Relaxed structures from a DFT study of these cases:
- Pd (Fm-3m)
- pseudomorphic Pd on Nb(100)

They can include metastable forms and reference structures, such as a clean host or a free molecule. Learned potentials proposed many of the starting structures, and made any amorphous part.

Whole layers (Nb10Pd), relaxed in r2SCAN+rVV10 with the first 2 atoms held:
11
Lattice="3.2937 0 0 0 3.2937 0 0 0 36.8" pbc="T T F"
Nb 0 0 2
Nb 1.647 1.647 3.647
Nb 0 0 5.244
Nb 1.648 1.648 6.947
Nb 0.003 0.003 8.58
Nb 1.651 1.651 10.223
Nb 0.006 0.006 11.869
Nb 1.654 1.654 13.551
Nb 0.008 0.008 15.163
Nb 1.655 1.655 16.778
Pd 0.009 0.009 18.204

Whole layers (Nb10Pd), relaxed in PBEsol with the first 2 atoms held:
11
Lattice="3.2714 0 0 0 3.2714 0 0 0 36.5509" pbc="T T F"
Nb 0 0 1.986
Nb 1.636 1.636 3.622
Nb 0 0 5.209
Nb 1.636 1.636 6.899
Nb 0 0 8.52
Nb 1.636 1.636 10.155
Nb 0.001 0.001 11.787
Nb 1.636 1.636 13.457
Nb 0.001 0.001 15.06
Nb 1.637 1.637 16.667
Pd 0.001 0.001 18.08

Whole layers (Nb10Pd), relaxed in rev-vdW-DF2 with the first 2 atoms held:
11
Lattice="3.2925 0 0 0 3.2925 0 0 0 36.7867" pbc="T T F"
Nb 0 0 1.999
Nb 1.646 1.646 3.646
Nb 0 0 5.246
Nb 1.647 1.647 6.944
Nb 0.002 0.002 8.576
Nb 1.65 1.65 10.222
Nb 0.005 0.005 11.863
Nb 1.652 1.652 13.544
Nb 0.006 0.006 15.158
Nb 1.653 1.653 16.771
Pd 0.007 0.007 18.211

Whole layers (Nb10Pd), relaxed in RPBE with the first 2 atoms held:
11
Lattice="3.3291 0 0 0 3.3291 0 0 0 37.1956" pbc="T T F"
Nb 0 0 2.022
Nb 1.665 1.665 3.686
Nb 0 0 5.301
Nb 1.665 1.665 7.018
Nb 0 0 8.668
Nb 1.665 1.665 10.331
Nb 0 0 11.99
Nb 1.665 1.665 13.692
Nb 0 0 15.322
Nb 1.665 1.665 16.942
Pd 0 0 18.417

Whole layers (Nb10Pd2), relaxed in r2SCAN+rVV10 with the first 2 atoms held:
12
Lattice="3.2937 0 0 0 3.2937 0 0 0 36.8" pbc="T T F"
Nb 0 0 2
Nb 1.647 1.647 3.647
Nb 0.001 0.001 5.242
Nb 1.653 1.653 6.95
Nb 0.017 0.017 8.578
Nb 1.674 1.674 10.214
Nb 0.037 0.037 11.885
Nb 1.691 1.691 13.538
Nb 0.048 0.048 15.134
Nb 1.695 1.695 16.849
Pd 0.049 0.049 18.139
Pd 1.696 1.696 19.557

Whole layers (Nb10Pd2), relaxed in PBEsol with the first 2 atoms held:
12
Lattice="3.2714 0 0 0 3.2714 0 0 0 36.5509" pbc="T T F"
Nb 0 0 1.986
Nb 1.636 1.636 3.622
Nb 3.271 3.271 5.207
Nb 1.636 1.636 6.903
Nb 0.003 0.003 8.52
Nb 1.642 1.642 10.148
Nb 0.009 0.009 11.805
Nb 1.646 1.646 13.451
Nb 0.012 0.012 15.037
Nb 1.648 1.648 16.744
Pd 0.012 0.012 18.031
Pd 1.648 1.648 19.439

Whole layers (Nb10Pd2), relaxed in rev-vdW-DF2 with the first 2 atoms held:
12
Lattice="3.2925 0 0 0 3.2925 0 0 0 36.7867" pbc="T T F"
Nb 0 0 1.999
Nb 1.646 1.646 3.646
Nb 0 0 5.243
Nb 1.647 1.647 6.948
Nb 0.002 0.002 8.575
Nb 1.65 1.65 10.215
Nb 0.005 0.005 11.88
Nb 1.652 1.652 13.536
Nb 0.006 0.006 15.136
Nb 1.652 1.652 16.845
Pd 0.006 0.006 18.146
Pd 1.652 1.652 19.585

Whole layers (Nb10Pd2), relaxed in RPBE with the first 2 atoms held:
12
Lattice="3.3291 0 0 0 3.3291 0 0 0 37.1956" pbc="T T F"
Nb 0 0 2.022
Nb 1.665 1.665 3.686
Nb 0 0 5.298
Nb 1.664 1.664 7.022
Nb 0 0 8.666
Nb 1.666 1.666 10.322
Nb 0.002 0.002 12.006
Nb 1.667 1.667 13.679
Nb 0.003 0.003 15.294
Nb 1.668 1.668 17.018
Pd 0.003 0.003 18.332
Pd 1.668 1.668 19.807

Whole layers (Nb10Pd3), relaxed in r2SCAN+rVV10 with the first 2 atoms held:
13
Lattice="3.2937 0 0 0 3.2937 0 0 0 36.8" pbc="T T F"
Nb 0 0 2
Nb 1.647 1.647 3.647
Nb 3.293 3.293 5.242
Nb 1.644 1.644 6.949
Nb 3.289 3.289 8.576
Nb 1.643 1.643 10.214
Nb 3.292 3.292 11.878
Nb 1.647 1.647 13.53
Nb 0.002 0.002 15.142
Nb 1.649 1.649 16.829
Pd 0.002 0.002 18.159
Pd 1.649 1.649 19.596
Pd 0.002 0.002 20.941

Whole layers (Nb10Pd3), relaxed in PBEsol with the first 2 atoms held:
13
Lattice="3.2714 0 0 0 3.2714 0 0 0 36.5509" pbc="T T F"
Nb 0 0 1.986
Nb 1.636 1.636 3.622
Nb 0 0 5.207
Nb 1.635 1.635 6.902
Nb 3.27 3.27 8.518
Nb 1.634 1.634 10.149
Nb 3.27 3.27 11.798
Nb 1.634 1.634 13.443
Nb 3.269 3.269 15.048
Nb 1.633 1.633 16.719
Pd 3.269 3.269 18.055
Pd 1.633 1.633 19.489
Pd 3.269 3.269 20.824

Whole layers (Nb10Pd3), relaxed in rev-vdW-DF2 with the first 2 atoms held:
13
Lattice="3.2925 0 0 0 3.2925 0 0 0 36.7867" pbc="T T F"
Nb 0 0 1.999
Nb 1.646 1.646 3.646
Nb 0.001 0.001 5.244
Nb 1.649 1.649 6.949
Nb 0.005 0.005 8.575
Nb 1.652 1.652 10.219
Nb 0.007 0.007 11.878
Nb 1.653 1.653 13.534
Nb 0.007 0.007 15.151
Nb 1.654 1.654 16.829
Pd 0.008 0.008 18.177
Pd 1.654 1.654 19.632
Pd 0.008 0.008 21

Whole layers (Nb10Pd3), relaxed in RPBE with the first 2 atoms held:
13
Lattice="3.3291 0 0 0 3.3291 0 0 0 37.1956" pbc="T T F"
Nb 0 0 2.022
Nb 1.665 1.665 3.686
Nb 3.328 3.328 5.299
Nb 1.661 1.661 7.021
Nb 3.324 3.324 8.665
Nb 1.657 1.657 10.323
Nb 3.319 3.319 12
Nb 1.653 1.653 13.673
Nb 3.316 3.316 15.303
Nb 1.65 1.65 16.998
Pd 3.314 3.314 18.358
Pd 1.649 1.649 19.842
Pd 3.313 3.313 21.247

Whole layers (Nb10Pd, net moment 2.2 μB), relaxed in r2SCAN+rVV10 with the first 2 atoms held:
11
Lattice="3.2937 0 0 0 3.2937 0 0 0 36.8" pbc="T T F"
Nb 0 0 2
Nb 1.647 1.647 3.647
Nb 0 0 5.24
Nb 1.646 1.646 6.954
Nb 3.293 3.293 8.577
Nb 1.645 1.645 10.203
Nb 3.292 3.292 11.906
Nb 1.645 1.645 13.503
Nb 3.292 3.292 15.079
Pd 1.645 1.645 16.673
Nb 3.292 3.292 18.107

Whole layers (Nb10Pd), relaxed in PBEsol with the first 2 atoms held:
11
Lattice="3.2714 0 0 0 3.2714 0 0 0 36.5509" pbc="T T F"
Nb 0 0 1.986
Nb 1.636 1.636 3.622
Nb 0 0 5.204
Nb 1.635 1.635 6.909
Nb 0 0 8.517
Nb 1.635 1.635 10.14
Nb 0 0 11.83
Nb 1.635 1.635 13.394
Nb 3.271 3.271 14.979
Pd 1.635 1.635 16.581
Nb 3.271 3.271 17.915

Whole layers (Nb10Pd), relaxed in rev-vdW-DF2 with the first 2 atoms held:
11
Lattice="3.2925 0 0 0 3.2925 0 0 0 36.7867" pbc="T T F"
Nb 0 0 1.999
Nb 1.646 1.646 3.646
Nb 0.001 0.001 5.24
Nb 1.648 1.648 6.954
Nb 0.003 0.003 8.574
Nb 1.649 1.649 10.208
Nb 0.003 0.003 11.907
Nb 1.649 1.649 13.486
Nb 0.002 0.002 15.077
Pd 1.649 1.649 16.694
Nb 0.002 0.002 18.049

Whole layers (Nb10Pd, net moment 0.8 μB), relaxed in RPBE with the first 2 atoms held:
11
Lattice="3.3291 0 0 0 3.3291 0 0 0 37.1956" pbc="T T F"
Nb 0 0 2.022
Nb 1.665 1.665 3.686
Nb 0 0 5.296
Nb 1.665 1.665 7.028
Nb 0.002 0.002 8.665
Nb 1.666 1.666 10.313
Nb 0.002 0.002 12.032
Nb 1.666 1.666 13.628
Nb 0.001 0.001 15.227
Pd 1.666 1.666 16.883
Nb 0.002 0.002 18.237
